Relaxed point defects in ScTaN2 (P63/mmc)

Each is one defect in a periodic cell, named by the atoms that it adds and removes. Nearby atoms may have rearranged, and its site needn't be the most stable one. Unless it was free, the lattice is the bulk crystal's, which may come from another functional.

One interstitial F atom (FN36Sc18Ta18), relaxed in r2SCAN with the lattice free:
73
Lattice="4.6141 7.9918 0 4.6141 -7.9918 0 0 0 -10.6189" pbc="T T T"
Sc 3.084 -5.303 -10.603
Sc 6.147 -5.303 -10.603
Sc 1.554 -2.652 -10.603
Sc 7.677 -2.652 -10.603
Sc 3.085 0 -10.603
Sc 6.146 0 -10.603
Sc 4.616 2.676 -10.602
N 4.616 -4.424 -9.298
N 3.081 -1.766 -9.298
N 6.15 -1.766 -9.298
N 1.536 0.898 -9.307
N 4.616 0.899 -9.297
N 7.695 0.898 -9.307
N 3.077 3.564 -9.297
N 6.154 3.564 -9.297
N 4.616 6.232 -9.307
Ta 4.616 -6.208 -7.971
Ta 3.078 -3.54 -7.971
Ta 6.153 -3.54 -7.971
Ta 1.536 -0.874 -7.971
Ta 4.616 -0.876 -7.971
Ta 7.695 -0.874 -7.971
Ta 3.076 1.787 -7.971
Ta 6.155 1.787 -7.971
Ta 4.616 4.453 -7.971
N 4.616 -4.424 -6.645
N 3.081 -1.766 -6.645
N 6.15 -1.766 -6.645
N 1.536 0.898 -6.636
N 4.616 0.899 -6.646
N 7.695 0.898 -6.636
N 3.077 3.564 -6.646
N 6.154 3.564 -6.646
N 4.616 6.232 -6.636
Sc 4.616 -7.98 -5.306
Sc 3.084 -5.303 -5.34
Sc 6.147 -5.303 -5.34
Sc 1.554 -2.652 -5.34
Sc 4.616 -2.652 -5.323
Sc 7.677 -2.652 -5.34
Sc 3.085 0 -5.34
Sc 6.146 0 -5.34
Sc 4.616 2.676 -5.341
N 4.616 -6.123 -4.038
N 3.087 -3.534 -4.006
N 6.144 -3.534 -4.006
N 1.609 -0.916 -4.038
N 4.616 -0.887 -4.006
N 7.622 -0.916 -4.038
N 3.105 1.804 -4.013
N 6.126 1.804 -4.013
N 4.616 4.42 -4.013
F 4.616 -7.98 -2.662
Ta 4.616 -4.411 -2.662
Ta 3.092 -1.772 -2.662
Ta 6.139 -1.772 -2.662
Ta 4.616 0.9 -2.662
Ta 1.706 0.996 -2.662
Ta 7.525 0.996 -2.662
Ta 3.078 3.564 -2.662
Ta 6.153 3.564 -2.662
Ta 4.616 6.036 -2.662
N 4.616 -6.123 -1.286
N 3.087 -3.534 -1.319
N 6.144 -3.534 -1.319
N 1.609 -0.916 -1.286
N 4.616 -0.887 -1.319
N 7.622 -0.916 -1.286
N 3.105 1.804 -1.311
N 6.126 1.804 -1.311
N 4.616 4.42 -1.311
Sc 4.616 -7.98 -0.018
Sc 4.616 -2.652 -0.001

One interstitial Zn atom (N36Sc18Ta18Zn), relaxed in r2SCAN with the lattice free:
73
Lattice="-4.6127 -8.0392 0.0184 -9.2685 0.0249 0.0184 0.0211 0.0121 -10.6405" pbc="T T T"
Sc -7.732 -2.677 -10.615
Sc -4.633 -2.668 -10.625
Sc -6.175 0.003 -10.625
Sc -3.104 -0.005 -10.622
N -12.342 -7.128 -9.301
N -9.255 -7.14 -9.301
N -6.166 -7.148 -9.303
N -10.815 -4.457 -9.317
N -7.717 -4.464 -9.312
N -4.624 -4.468 -9.32
N -9.273 -1.771 -9.312
N -6.171 -1.776 -9.306
N -3.091 -1.789 -9.319
Ta -7.717 -6.254 -7.987
Ta -4.614 -6.252 -7.983
Ta -10.8 -6.24 -7.976
Ta -9.265 -3.562 -7.99
Ta -6.167 -3.562 -7.993
Ta -3.083 -3.577 -7.994
Ta -7.716 -0.879 -7.993
Ta -4.633 -0.888 -7.986
Ta -1.554 -0.9 -8.005
N -6.172 -7.152 -6.664
N -10.778 -4.435 -6.662
N -7.748 -4.427 -6.684
N -4.613 -4.449 -6.666
N -9.256 -1.815 -6.684
N -6.179 -1.78 -6.659
N -3.086 -1.775 -6.666
N -12.32 -7.129 -6.647
N -9.241 -7.144 -6.648
Sc -6.265 -5.281 -5.467
Sc -9.254 -0.104 -5.467
Sc -9.235 -5.367 -5.321
Sc -12.216 -5.266 -5.332
Sc -7.717 -2.668 -5.298
Sc -4.626 -2.665 -5.343
Sc -1.545 -2.658 -5.339
Sc -6.169 0.007 -5.343
Sc -3.071 0.014 -5.323
N -10.593 -6.344 -4.055
N -3.07 -3.346 -4.073
N -7.718 -6.262 -3.975
Zn -4.667 -6.283 -4.003
N -9.281 -3.571 -3.986
N -6.211 -3.519 -3.995
N -7.701 -0.938 -3.995
N -4.622 -0.881 -4.002
N -1.562 -0.897 -3.993
N -3.26 -5.471 -3.132
Ta -10.814 -4.456 -2.697
Ta -3.1 -1.763 -2.66
Ta -12.205 -7.332 -2.6
Ta -9.237 -7.161 -2.641
Ta -6.303 -7.228 -2.578
Ta -7.744 -4.453 -2.644
Ta -4.732 -4.248 -2.618
Ta -9.277 -1.799 -2.644
Ta -6.181 -1.782 -2.645
N -10.767 -6.258 -1.282
N -7.758 -6.254 -1.282
N -9.28 -3.57 -1.31
N -6.238 -3.552 -1.265
N -3.082 -3.539 -1.301
N -7.742 -0.945 -1.265
N -4.643 -0.893 -1.298
N -1.574 -0.936 -1.3
N -4.715 -6.311 -1.218
Sc -9.283 -5.359 0.011
Sc -6.195 -5.382 0.013
Sc -3.125 -5.393 -0.034
Sc -1.562 -2.703 -0.007
Sc -0.038 -0.018 -0.005

One interstitial Li atom (LiN36Sc18Ta18), relaxed in r2SCAN with the lattice free:
73
Lattice="4.5966 7.9616 0 4.5966 -7.9616 0 0 0 -10.6359" pbc="T T T"
Sc 6.13 -5.128 -10.53
Sc 3.225 -0.095 -10.53
Sc 9.036 -0.095 -10.53
N 4.576 -4.409 -9.296
N 3.07 -1.801 -9.296
N 6.13 -1.773 -9.304
N 1.534 0.881 -9.344
N 4.625 0.892 -9.296
N 7.636 0.892 -9.296
N 6.13 3.535 -9.319
N 3.088 3.553 -9.296
N 4.594 6.161 -9.296
Ta 4.598 -6.196 -7.976
Ta 3.062 -3.544 -7.974
Ta 6.13 -3.531 -7.964
Ta 1.534 -0.888 -7.976
Ta 4.608 -0.893 -7.964
Ta 7.653 -0.893 -7.964
Ta 3.066 1.766 -7.976
Ta 6.13 1.77 -7.974
Ta 4.602 4.418 -7.974
N 1.534 0.881 -6.656
N 4.597 -4.424 -6.64
N 3.067 -1.775 -6.64
N 6.13 -1.773 -6.638
N 4.601 0.882 -6.64
N 7.66 0.882 -6.64
N 3.068 3.537 -6.64
N 6.13 3.535 -6.641
N 4.597 6.187 -6.64
Sc 4.596 -2.659 -5.308
Sc 3.07 -0.006 -5.335
Sc 6.13 -0.001 -5.308
Sc 1.534 2.656 -5.335
Sc 4.6 2.651 -5.318
Sc 7.661 2.651 -5.318
Sc 3.068 5.303 -5.308
Sc 6.13 5.302 -5.318
Sc 4.594 7.956 -5.335
N 4.585 -6.188 -4.025
N 3.064 -3.543 -3.99
N 6.13 -3.543 -3.998
N 1.534 -0.903 -4.025
N 4.597 -0.887 -3.998
N 7.663 -0.887 -3.998
N 3.079 1.773 -4.025
N 6.13 1.768 -3.99
N 4.6 4.419 -3.99
Ta 1.534 0.881 -2.799
Ta 4.603 -4.43 -2.663
Ta 3.065 -1.766 -2.663
Ta 6.13 -1.773 -2.661
Ta 4.592 0.879 -2.663
Ta 7.668 0.879 -2.663
Ta 3.061 3.531 -2.663
Ta 6.13 3.535 -2.658
Ta 4.599 6.195 -2.663
N 4.639 -6.219 -1.326
N 3.067 -3.541 -1.324
N 6.13 -3.532 -1.329
N 4.607 -0.893 -1.329
N 7.654 -0.893 -1.329
N 1.534 -0.841 -1.326
N 3.025 1.742 -1.326
N 6.13 1.765 -1.324
N 4.597 4.42 -1.324
Li 1.534 0.881 -0.603
Sc 3.065 -5.311 -0.016
Sc 1.534 -2.658 -0.016
Sc 4.598 -2.657 -0.006
Sc 6.13 -0.004 -0.006
Sc 4.599 2.651 -0.016
Sc 3.066 5.304 -0.006

One interstitial Ni atom (N36NiSc18Ta18), relaxed in r2SCAN with the lattice free:
73
Lattice="4.6107 7.986 0 4.6107 -7.986 0 0 0 -10.6661" pbc="T T T"
Sc 6.149 -5.077 -10.554
Sc 3.292 -0.129 -10.554
Sc 9.006 -0.129 -10.554
N 4.582 -4.416 -9.311
N 3.081 -1.816 -9.311
N 6.149 -1.778 -9.33
N 1.538 0.884 -9.258
N 4.648 0.898 -9.311
N 7.65 0.898 -9.311
N 6.149 3.546 -9.333
N 3.106 3.57 -9.311
N 4.607 6.17 -9.311
Ta 4.611 -6.214 -7.978
Ta 3.071 -3.555 -7.991
Ta 6.149 -3.537 -7.974
Ta 1.538 -0.892 -7.978
Ta 4.625 -0.898 -7.974
Ta 7.673 -0.898 -7.974
Ta 3.076 1.772 -7.978
Ta 6.149 1.776 -7.991
Ta 4.616 4.431 -7.991
N 4.607 -4.433 -6.652
N 3.079 -1.786 -6.652
N 6.149 -1.778 -6.65
N 1.538 0.884 -6.655
N 4.621 0.885 -6.652
N 7.677 0.885 -6.652
N 6.149 3.546 -6.657
N 3.08 3.553 -6.652
N 4.608 6.2 -6.652
Sc 6.149 -5.319 -5.353
Sc 3.083 -0.008 -5.353
Sc 9.215 -0.008 -5.353
Sc 4.61 -2.667 -5.323
Sc 6.149 0 -5.323
Sc 4.614 2.66 -5.337
Sc 7.684 2.66 -5.337
Sc 3.078 5.319 -5.323
Sc 6.149 5.319 -5.337
N 4.598 -6.206 -4.052
N 1.538 -0.908 -4.052
N 3.09 1.78 -4.052
N 3.074 -3.554 -4.012
N 6.149 -3.55 -4.019
N 4.614 -0.892 -4.019
N 7.684 -0.892 -4.019
N 6.149 1.773 -4.012
N 4.614 4.432 -4.012
Ta 1.538 0.884 -2.828
Ta 4.611 -4.44 -2.684
Ta 3.075 -1.779 -2.684
Ta 6.149 -1.778 -2.682
Ta 4.613 0.885 -2.684
Ta 7.685 0.885 -2.684
Ta 3.076 3.546 -2.684
Ta 6.149 3.546 -2.675
Ta 4.612 6.207 -2.684
N 4.574 -6.192 -1.375
N 1.538 -0.935 -1.375
N 3.114 1.794 -1.375
N 3.077 -3.552 -1.333
N 6.149 -3.524 -1.348
N 4.637 -0.905 -1.348
N 7.661 -0.905 -1.348
N 6.149 1.77 -1.333
N 4.611 4.434 -1.333
Ni 1.538 0.884 -0.533
Sc 4.611 -2.666 -0.009
Sc 6.149 -0.002 -0.009
Sc 4.614 2.66 -0.018
Sc 7.684 2.66 -0.018
Sc 3.077 5.32 -0.009
Sc 6.149 5.318 -0.018

One interstitial Cl atom (ClN36Sc18Ta18), relaxed in r2SCAN with the lattice free:
73
Lattice="9.2639 0.0093 -0.0015 4.6239 -8.0274 -0.0015 0.0017 -0.001 -10.6806" pbc="T T T"
Sc 4.668 -2.68 -10.673
Sc 3.142 -0.028 -10.652
Sc 6.202 -0.024 -10.673
N 6.207 -7.156 -9.371
N 9.306 -7.153 -9.363
N 12.383 -7.148 -9.369
N 4.664 -4.481 -9.368
N 7.759 -4.482 -9.377
N 10.855 -4.482 -9.375
N 3.13 -1.814 -9.361
N 6.208 -1.798 -9.359
N 9.308 -1.8 -9.377
Ta 7.766 -6.271 -8.056
Ta 6.207 -3.572 -8.053
Ta 9.315 -3.592 -8.05
Ta 1.596 -0.921 -8.054
Ta 7.743 -0.911 -8.053
Ta 4.656 -6.26 -8.039
Ta 10.848 -6.26 -8.03
Ta 3.128 -3.596 -8.028
Ta 4.669 -0.91 -8.029
N 7.82 -4.429 -6.752
N 9.292 -1.879 -6.752
N 6.224 -7.166 -6.736
N 9.285 -7.154 -6.707
N 12.369 -7.135 -6.696
N 4.646 -4.476 -6.694
N 10.842 -4.474 -6.69
N 3.12 -1.795 -6.705
N 6.217 -1.804 -6.707
Sc 6.342 -5.265 -5.623
Sc 9.277 -0.182 -5.623
Sc 9.285 -5.382 -5.374
Sc 1.585 -2.681 -5.373
Sc 4.657 -2.67 -5.39
Sc 6.187 -0.02 -5.39
Sc 7.746 -2.686 -5.34
Sc 3.107 -0.008 -5.348
Sc 12.261 -5.293 -5.25
Cl 4.921 -6.413 -4.215
N 10.628 -6.365 -4.104
N 3.109 -3.352 -4.103
N 7.738 -6.268 -4.02
N 6.201 -3.583 -4.041
N 9.276 -3.57 -4.034
N 1.58 -0.898 -4.018
N 4.647 -0.897 -4.029
N 7.75 -0.901 -4.041
N 3.161 -5.397 -3.05
Ta 9.259 -7.169 -2.68
Ta 7.74 -4.47 -2.684
Ta 10.759 -4.426 -2.711
Ta 3.12 -1.764 -2.678
Ta 6.197 -1.792 -2.676
Ta 9.288 -1.79 -2.684
Ta 12.246 -7.281 -2.647
Ta 6.326 -7.224 -2.554
Ta 4.711 -4.296 -2.645
N 4.727 -6.301 -1.274
N 7.772 -6.267 -1.308
N 10.775 -6.297 -1.303
N 6.232 -3.558 -1.298
N 9.269 -3.566 -1.324
N 3.123 -3.513 -1.302
N 1.596 -0.928 -1.306
N 4.662 -0.906 -1.321
N 7.744 -0.94 -1.298
Sc 3.132 -5.38 -0.043
Sc 6.208 -5.376 -0.001
Sc 9.298 -5.37 -0.014
Sc 1.582 -2.698 -0.012
Sc 7.762 -2.696 -0.002
Sc 0.043 -0.019 0

One interstitial O atom (N36OSc18Ta18), relaxed in r2SCAN with the lattice free:
73
Lattice="4.6145 7.9926 0 4.6145 -7.9926 0 0 0 -10.6061" pbc="T T T"
Sc 3.083 -5.319 -10.599
Sc 6.149 -5.319 -10.599
Sc 1.551 -2.666 -10.599
Sc 7.681 -2.666 -10.599
Sc 3.084 -0.011 -10.599
Sc 6.148 -0.011 -10.599
Sc 4.616 2.663 -10.594
N 4.616 -4.442 -9.298
N 3.077 -1.777 -9.298
N 6.155 -1.777 -9.298
N 1.536 0.885 -9.299
N 4.616 0.885 -9.295
N 7.696 0.885 -9.299
N 3.077 3.552 -9.295
N 6.156 3.552 -9.295
N 4.616 6.22 -9.299
Ta 4.616 -6.227 -7.96
Ta 3.078 -3.553 -7.972
Ta 6.154 -3.553 -7.972
Ta 1.532 -0.885 -7.96
Ta 4.616 -0.89 -7.972
Ta 7.7 -0.885 -7.96
Ta 3.075 1.773 -7.967
Ta 6.158 1.773 -7.967
Ta 4.616 4.443 -7.967
N 4.616 -4.434 -6.647
N 3.085 -1.781 -6.647
N 6.147 -1.781 -6.647
N 1.524 0.878 -6.618
N 4.616 0.893 -6.644
N 7.708 0.878 -6.618
N 3.084 3.548 -6.644
N 6.149 3.548 -6.644
N 4.616 6.233 -6.618
Sc 3.082 -5.315 -5.348
Sc 6.15 -5.315 -5.348
Sc 1.555 -2.669 -5.348
Sc 4.616 -2.665 -5.321
Sc 7.677 -2.669 -5.348
Sc 3.089 -0.013 -5.348
Sc 6.144 -0.013 -5.348
Sc 4.616 2.663 -5.33
Sc 0.002 -0.001 -5.166
N 4.616 -6.032 -4.074
N 1.701 -0.982 -4.074
N 7.531 -0.982 -4.074
N 3.088 -3.547 -4.002
N 6.144 -3.547 -4.002
N 4.616 -0.901 -4.002
N 3.095 1.785 -4.008
N 6.137 1.785 -4.008
N 4.616 4.42 -4.008
O 0.002 -0.001 -2.943
Ta 4.616 -4.413 -2.662
Ta 3.103 -1.792 -2.662
Ta 6.13 -1.792 -2.662
Ta 4.616 0.889 -2.657
Ta 1.655 0.954 -2.668
Ta 7.577 0.954 -2.668
Ta 3.08 3.55 -2.657
Ta 6.152 3.55 -2.657
Ta 4.616 6.082 -2.668
N 4.616 -6.158 -1.296
N 3.083 -3.55 -1.313
N 6.149 -3.55 -1.313
N 1.591 -0.919 -1.296
N 4.616 -0.895 -1.313
N 7.641 -0.919 -1.296
N 3.098 1.786 -1.301
N 6.135 1.786 -1.301
N 4.616 4.417 -1.301
Sc 4.616 -2.665 -0.003
Sc 0.002 -0.001 -0.027

One interstitial B atom (BN36Sc18Ta18), relaxed in r2SCAN with the lattice free:
73
Lattice="-4.5887 -8.035 -0.0456 -9.1774 0 0 0 -0.0602 -10.6512" pbc="T T T"
N -12.235 -7.198 -9.444
N -9.188 -7.214 -9.377
N -6.104 -7.214 -9.377
N -7.646 -4.56 -9.396
N -10.71 -4.53 -9.389
N -4.583 -4.53 -9.389
N -9.233 -1.897 -9.418
N -6.06 -1.897 -9.418
N -3.058 -1.841 -9.354
Ta -7.646 -1.256 -8.176
Ta -10.686 -6.253 -8.05
Ta -7.646 -6.324 -8.046
Ta -4.606 -6.253 -8.05
Ta -9.193 -3.679 -8.049
Ta -6.1 -3.679 -8.049
Ta -3.058 -3.624 -8.033
Ta -4.582 -0.97 -8.024
Ta -1.534 -0.97 -8.024
B -12.235 -7.756 -7.06
N -9.189 -7.178 -6.708
N -6.104 -7.178 -6.708
N -10.692 -4.468 -6.695
N -7.646 -4.529 -6.706
N -4.601 -4.468 -6.695
N -9.211 -1.927 -6.73
N -6.082 -1.927 -6.73
N -3.058 -1.82 -6.691
N -12.235 -6.621 -6.452
Sc -7.646 -8.046 -5.396
Sc -9.178 -5.371 -5.372
Sc -6.115 -5.371 -5.372
Sc -7.646 -2.701 -5.386
Sc -4.604 -2.675 -5.373
Sc -1.511 -2.675 -5.373
Sc -10.684 -8.051 -5.343
Sc -4.609 -8.051 -5.343
Sc -3.058 -5.18 -5.149
N -7.646 -6.264 -4.058
N -10.691 -6.248 -4.025
N -4.601 -6.248 -4.025
N -9.172 -3.579 -4.046
N -6.121 -3.579 -4.046
N -3.058 -3.469 -3.979
N -7.646 -0.909 -4.03
N -4.587 -0.896 -4.025
N -1.528 -0.896 -4.025
Ta -12.235 -7.144 -2.715
Ta -9.174 -7.144 -2.718
Ta -6.119 -7.144 -2.718
Ta -10.693 -4.459 -2.689
Ta -7.646 -4.471 -2.717
Ta -4.6 -4.459 -2.689
Ta -9.172 -1.79 -2.699
Ta -6.12 -1.79 -2.699
Ta -3.058 -1.769 -2.686
N -10.705 -6.257 -1.377
N -7.646 -6.26 -1.383
N -4.588 -6.257 -1.377
N -9.175 -3.585 -1.378
N -6.118 -3.585 -1.378
N -3.058 -3.581 -1.364
N -7.646 -0.905 -1.361
N -4.587 -0.896 -1.35
N -1.528 -0.896 -1.35
Sc -12.235 -5.368 -0.054
Sc -9.173 -5.374 -0.06
Sc -6.12 -5.374 -0.06
Sc -7.646 -2.718 -0.097
Sc -4.573 -2.689 -0.055
Sc -1.542 -2.689 -0.055
Sc -9.169 -0.006 -0.035
Sc -6.124 -0.006 -0.035
Sc -3.058 -0.008 -0.021

One interstitial Al atom (AlN36Sc18Ta18), relaxed in r2SCAN with the lattice free:
73
Lattice="4.6604 8.0076 0.0271 4.6604 -8.0076 -0.0271 0 -0.0359 -10.6634" pbc="T T T"
Sc 3.114 -5.338 -10.67
Sc 6.21 -5.338 -10.67
Sc 4.662 -2.669 -10.66
Sc 3.122 -0.017 -10.654
Sc 6.202 -0.017 -10.654
Sc 4.662 2.674 -10.651
N 4.662 -4.453 -9.358
N 3.109 -1.79 -9.354
N 6.215 -1.79 -9.354
N 1.559 0.875 -9.357
N 7.765 0.875 -9.357
N 4.662 0.875 -9.342
N 3.107 3.554 -9.343
N 6.217 3.554 -9.343
N 4.662 6.23 -9.345
Ta 4.662 -6.25 -8.048
Ta 3.111 -3.561 -8.038
Ta 6.213 -3.561 -8.038
Ta 1.558 -0.9 -8.031
Ta 4.662 -0.904 -8.019
Ta 7.766 -0.9 -8.031
Ta 3.114 1.758 -8.028
Ta 6.21 1.758 -8.028
Ta 4.662 4.442 -8.022
N 4.662 -4.45 -6.713
N 3.119 -1.798 -6.694
N 6.205 -1.798 -6.694
N 1.573 0.857 -6.714
N 4.662 0.884 -6.69
N 7.751 0.857 -6.714
N 3.157 3.567 -6.716
N 6.167 3.567 -6.716
N 4.662 6.183 -6.692
Sc 1.675 2.703 -5.5
Sc 7.649 2.703 -5.5
Sc 1.578 -2.681 -5.368
Sc 7.746 -2.681 -5.368
Sc 3.117 -0.021 -5.372
Sc 6.206 -0.021 -5.372
Sc 4.662 7.877 -5.363
Sc 4.662 -2.713 -5.338
Sc 4.662 2.663 -5.327
N 1.744 -1.013 -4.093
N 7.58 -1.013 -4.093
Al 4.662 -6.168 -4.004
N 3.105 -3.545 -4.008
N 6.219 -3.545 -4.008
N 4.662 -0.908 -4.026
N 3.173 1.788 -4.018
N 6.151 1.788 -4.018
N 4.662 4.475 -4
N 4.662 -7.757 -3.197
Ta 3.135 -1.781 -2.682
Ta 6.188 -1.781 -2.682
Ta 4.662 0.895 -2.667
Ta 3.131 3.59 -2.657
Ta 6.193 3.59 -2.657
Ta 4.662 6.26 -2.712
Ta 4.662 -4.276 -2.561
Ta 1.815 0.871 -2.628
Ta 7.508 0.871 -2.628
N 3.069 -3.511 -1.313
N 6.255 -3.511 -1.313
N 1.588 -0.901 -1.321
N 4.662 -0.878 -1.316
N 7.736 -0.901 -1.321
N 3.156 1.824 -1.279
N 6.167 1.824 -1.279
N 4.662 4.481 -1.328
N 4.662 -6.117 -1.237
Sc 4.662 -7.948 -0.066
Sc 1.548 -2.64 -0.02
Sc 7.775 -2.64 -0.02

One interstitial C atom (CN36Sc18Ta18), relaxed in r2SCAN with the lattice free:
73
Lattice="4.6452 7.9806 0.0577 4.6082 -7.9592 -0.0219 -0.041 -0.0526 -10.6371" pbc="T T T"
Sc 3.104 -5.27 -10.505
Sc 1.657 2.682 -10.497
N 4.648 -4.415 -9.269
N 3.076 -1.793 -9.313
N 6.167 -1.779 -9.308
N 1.557 0.85 -9.283
N 4.628 0.863 -9.3
N 7.711 0.867 -9.28
N 6.158 3.546 -9.253
N 4.643 6.198 -9.276
N 3.152 3.562 -9.245
Ta 4.621 -6.217 -7.981
Ta 3.077 -3.55 -7.968
Ta 6.166 -3.543 -7.958
Ta 1.541 -0.908 -7.98
Ta 4.623 -0.904 -7.975
Ta 7.71 -0.891 -7.964
Ta 3.097 1.747 -7.95
Ta 6.172 1.756 -7.948
Ta 4.642 4.422 -7.932
N 4.616 -4.447 -6.638
N 3.078 -1.799 -6.641
N 6.158 -1.797 -6.637
N 1.546 0.854 -6.632
N 4.621 0.862 -6.634
N 7.71 0.87 -6.619
N 3.087 3.514 -6.612
N 6.178 3.525 -6.602
N 4.639 6.178 -6.599
Sc 6.139 -0.042 -5.364
Sc 3.074 -5.347 -5.349
Sc 1.53 -2.691 -5.334
Sc 4.611 -2.693 -5.306
Sc -0.001 -0.041 -5.344
Sc 3.077 -0.036 -5.326
Sc 1.539 2.616 -5.3
Sc 4.622 2.637 -5.309
Sc 3.093 5.273 -5.295
N 4.601 -6.236 -4.014
N 3.055 -3.593 -3.992
N 6.162 -3.574 -3.994
N 1.539 -0.929 -4.023
N 4.604 -0.922 -4.018
N 7.691 -0.948 -4.04
N 3.09 1.766 -4.001
N 6.127 1.761 -4.017
N 4.64 4.411 -3.962
Ta 7.535 0.761 -2.781
Ta 3.084 -1.799 -2.669
Ta 6.144 -1.8 -2.67
Ta 1.615 0.827 -2.678
Ta 4.591 0.865 -2.675
Ta 4.642 -4.415 -2.644
Ta 3.105 3.54 -2.637
Ta 6.145 3.541 -2.625
Ta 4.644 6.186 -2.63
N 3.751 -6.144 -1.5
N 6.029 1.758 -1.36
C 5.049 -6.091 -1.259
N 3.089 -3.514 -1.321
N 6.206 -3.495 -1.314
N 1.574 -0.897 -1.341
N 4.627 -0.889 -1.327
N 7.684 -0.89 -1.346
N 3.145 1.775 -1.314
N 4.654 4.439 -1.296
Sc 1.567 -2.625 -0.011
Sc 4.664 -2.622 0.002
Sc 0.042 0.046 -0.035
Sc 3.115 0.024 0.002
Sc 6.189 0.045 -0.011
Sc 4.686 2.679 0.022
Sc 3.14 5.362 0.026
